Relaxed structures from a DFT study of WF6 adsorbed on bare amorphous InGaZnO4

They can include metastable forms and reference structures, such as a clean host or a free molecule. Learned potentials proposed many of the starting structures, and made any amorphous part.

A slab (F6Ga12H6In12O51WZn12), relaxed in r2SCAN+rVV10 with the first 49 atoms held:
100
Lattice="10.829 0 0 0.3179 10.7511 0 0 0 32" pbc="T T F"
H 6.159 1.301 5.038
H 9.985 6.903 5
O 6.706 1.677 5.732
H 1.831 8.44 5.737
O 10.09 6.826 5.95
H 6.772 5.285 6.134
O 8.868 9.608 6.05
O 2.513 8.651 6.381
H 3.297 10.146 6.561
Zn 3.717 7.121 6.902
Zn 6.086 3.032 7.03
O 6.423 4.947 6.963
O 2.601 5.678 7.016
In 7.698 0.346 7.124
Zn 0.766 6.134 7.088
Ga 9.493 8.29 7.071
O 3.888 10.652 7.162
O 5.386 7.717 7.442
O 4.489 2.702 8.114
O 0.259 7.92 8.051
O 1.716 3.176 8.243
Zn 1.709 9.127 8.236
Ga 4.83 9.322 8.173
O 7.258 2.042 8.269
In 2.622 1.39 8.402
H 9.552 5.044 8.396
O 10.501 5.272 8.447
O 8.415 7.617 8.45
O 6.345 10.305 8.376
In 3.377 4.463 8.578
In 6.727 6.307 8.645
O 9.246 10.389 8.787
O 0.994 0.127 8.881
O 3.435 8.629 9.243
In 5.629 1.426 9.6
O 8.09 4.944 9.619
O 4.987 5.459 9.582
Ga 10.218 0.599 9.681
O 9.913 2.411 9.734
Zn 8.079 2.971 9.749
In 10.23 7.105 9.838
In 7.68 9.351 9.783
In 0.573 3.853 9.89
O 3.678 0.929 10.12
O 2.184 5.177 10.183
Zn 4.381 7.154 10.381
O 6.287 7.765 10.385
O 6.467 2.804 10.964
Zn 2.419 8.977 10.968
O 0.564 8.483 10.934
O 6.582 0.092 10.953
O 10.418 5.542 11.197
Zn 5.706 4.568 11.285
O 1.529 2.473 11.402
Ga 8.697 4.976 11.434
O 8.758 8.325 11.381
O 10.006 0.342 11.527
Ga 2.953 1.276 11.815
O 3.206 7.298 11.908
Ga 7.083 7.513 12.145
Ga 10.226 9.335 12.093
In 2.402 5.341 12.227
O 7.161 5.672 12.155
O 9.036 3.4 12.329
O 2.875 10.259 12.281
In 6.502 1.283 12.58
O 4.305 4.578 12.62
In 10.714 2.052 12.665
O 4.418 1.696 12.873
O 5.726 8.548 13.079
Zn 3.846 8.532 13.303
O 1.26 4.571 13.768
O 6.602 2.931 13.935
Ga 4.76 3.283 13.858
O 7.96 7.692 13.919
O 10.749 9.6 13.857
O 7.707 10.696 13.91
O 1.492 1.508 13.981
Zn 1.909 10.419 14.021
Ga 8.352 3.348 14.096
Ga 6.895 9.159 14.337
O 9.504 1.946 14.435
O 2.59 8.781 14.715
Zn 9.11 0.121 14.799
Zn 0.896 8.093 14.825
O 8.961 4.901 14.879
Ga 10.865 4.939 15.151
Ga 8.785 6.741 15.188
In 2.064 3.013 15.278
O 10.62 6.762 15.374
O 4.004 3.315 15.459
F 9.123 9.004 15.898
O 6.589 9.241 16.171
O 0.615 3.814 16.393
F 8.015 7.133 16.817
F 8.262 0.23 16.861
W 7.826 9.272 17.466
F 9.419 8.875 18.325
F 7.11 10.537 18.581
F 6.925 8.197 18.651
